Relaxed crystal structures

Cu2Au5Al (Pbam), relaxed in r2SCAN:
{"group": "Pbam", "cell": {"a": 5.548, "b": 10.971, "c": 4.113}, "sites": [["Cu", "4g", 0.1981, 0.1325, 0], ["Au", "2b", 0, 0, 0.5], ["Au", "4g", 0.2054, 0.3897, 0], ["Au", "4h", 0.0603, 0.7356, 0.5], ["Al", "2d", 0, 0.5, 0.5]]}

Co3CuAl4 (Im-3m), relaxed in r2SCAN:
{"group": "Im-3m", "cell": {"a": 5.733}, "sites": [["Cu", "2a", 0, 0, 0], ["Co", "6b", 0, 0.5, 0.5], ["Al", "8c", 0.25, 0.25, 0.25]]}

Rh3CuAl4 (P4/mmm), relaxed in r2SCAN:
{"group": "P4/mmm", "cell": {"a": 2.962, "c": 11.981}, "sites": [["Rh", "1a", 0, 0, 0], ["Rh", "2g", 0, 0, 0.252], ["Cu", "1b", 0, 0, 0.5], ["Al", "2h", 0.5, 0.5, 0.126], ["Al", "2h", 0.5, 0.5, 0.3767]]}

Fe3CuAl6 (P4/mmm), relaxed in r2SCAN:
{"group": "P4/mmm", "cell": {"a": 2.971, "c": 14.173}, "sites": [["Cu", "1a", 0, 0, 0], ["Al", "2h", 0.5, 0.5, 0.1053], ["Fe", "2g", 0, 0, 0.2012], ["Al", "2h", 0.5, 0.5, 0.2905], ["Al", "2g", 0, 0, 0.4081], ["Fe", "1d", 0.5, 0.5, 0.5]]}

Ni3CuAl4 (P4/mmm), relaxed in r2SCAN:
{"group": "P4/mmm", "cell": {"a": 2.883, "c": 11.552}, "sites": [["Ni", "1a", 0, 0, 0], ["Ni", "2g", 0, 0, 0.2467], ["Cu", "1b", 0, 0, 0.5], ["Al", "2h", 0.5, 0.5, 0.1225], ["Al", "2h", 0.5, 0.5, 0.3665]]}

Os3CuAl6 (P4/mmm), relaxed in r2SCAN:
{"group": "P4/mmm", "cell": {"a": 3.129, "c": 13.889}, "sites": [["Cu", "1a", 0, 0, 0], ["Al", "2h", 0.5, 0.5, 0.1014], ["Os", "2g", 0, 0, 0.2026], ["Al", "2h", 0.5, 0.5, 0.2955], ["Al", "2g", 0, 0, 0.4031], ["Os", "1d", 0.5, 0.5, 0.5]]}

Cs4CuAlTe4 (I222), relaxed in r2SCAN:
{"group": "I222", "cell": {"a": 7.891, "b": 15.289, "c": 7.118}, "sites": [["Al", "2a", 0, 0, 0], ["Cu", "2c", 0, 0, 0.5], ["Te", "8k", 0.1737, 0.0962, 0.2423], ["Cs", "8k", 0.1759, 0.3559, 0.2376]]}

LaCuAl (P-62m), relaxed in BEEF-vdW:
{"group": "P-62m", "cell": {"a": 7.314, "c": 4.237}, "sites": [["La", "3g", 0.5793, 0, 0.5], ["Al", "3f", 0.2251, 0, 0], ["Cu", "1b", 0, 0, 0.5], ["Cu", "2c", "1/3", "2/3", 0]]}

Cu5AlTe4 (P-42m), relaxed in r2SCAN:
{"group": "P-42m", "cell": {"a": 5.992, "c": 6.252}, "sites": [["Al", "1a", 0, 0, 0], ["Cu", "1d", 0.5, 0.5, 0], ["Cu", "1c", 0, 0, 0.5], ["Cu", "1b", 0.5, 0.5, 0.5], ["Cu", "2f", 0.5, 0, 0.5], ["Te", "4n", 0.2528, 0.2528, 0.2455]]}

Cu4AlTe5 (I-4), relaxed in BEEF-vdW:
{"group": "I-4", "cell": {"a": 9.582, "c": 5.955}, "sites": [["Al", "2a", 0, 0, 0], ["Cu", "8g", 0.1983, 0.4001, 0.0068], ["Te", "2c", 0, 0.5, 0.25], ["Te", "8g", 0.2051, 0.8989, 0.2548]]}

Cu3AlTe4 (I-42m), relaxed in BEEF-vdW:
{"group": "I-42m", "cell": {"a": 6.01, "c": 12.227}, "sites": [["Al", "2a", 0, 0, 0], ["Cu", "2b", 0, 0, 0.5], ["Cu", "4d", 0, 0.5, 0.25], ["Te", "8i", 0.2549, 0.2549, 0.1269]]}

CuZn2AlTe4 (I-42m), relaxed in BEEF-vdW:
{"group": "I-42m", "cell": {"a": 6.187, "c": 12.312}, "sites": [["Al", "2a", 0, 0, 0], ["Cu", "2b", 0, 0, 0.5], ["Zn", "4d", 0, 0.5, 0.25], ["Te", "8i", 0.2522, 0.2522, 0.1219]]}

CuAl3Te5 (P1), relaxed in BEEF-vdW:
{"group": "P1", "cell": {"a": 7.4, "b": 7.475, "c": 6.075, "alpha": 113.89, "beta": 114.31, "gamma": 79.69}, "sites": [["Cu", "1a", 0.6, 0.2, 0.4], ["Al", "1a", 0.3983, 0.8208, 0.6188], ["Al", "1a", 0.1886, 0.4038, 0.8178], ["Al", "1a", 0.7992, 0.6119, 0.2473], ["Te", "1a", 0.5008, 0.5052, 0.7669], ["Te", "1a", 0.0862, 0.7244, 0.1622], ["Te", "1a", 0.9042, 0.2916, 0.3517], ["Te", "1a", 0.7111, 0.9214, 0.596], ["Te", "1a", 0.2815, 0.1042, 0.9699]]}

CuAl3Te5 (P1), relaxed in r2SCAN:
{"group": "P1", "cell": {"a": 7.325, "b": 7.385, "c": 6.008, "alpha": 113.96, "beta": 114.29, "gamma": 79.8}, "sites": [["Cu", "1a", 0.6, 0.2, 0.4], ["Al", "1a", 0.4023, 0.8179, 0.6155], ["Al", "1a", 0.1912, 0.3995, 0.8123], ["Al", "1a", 0.8015, 0.6075, 0.2413], ["Te", "1a", 0.5033, 0.5007, 0.7605], ["Te", "1a", 0.0902, 0.7189, 0.1593], ["Te", "1a", 0.9024, 0.289, 0.35], ["Te", "1a", 0.7111, 0.9192, 0.5856], ["Te", "1a", 0.2883, 0.1021, 0.9682]]}
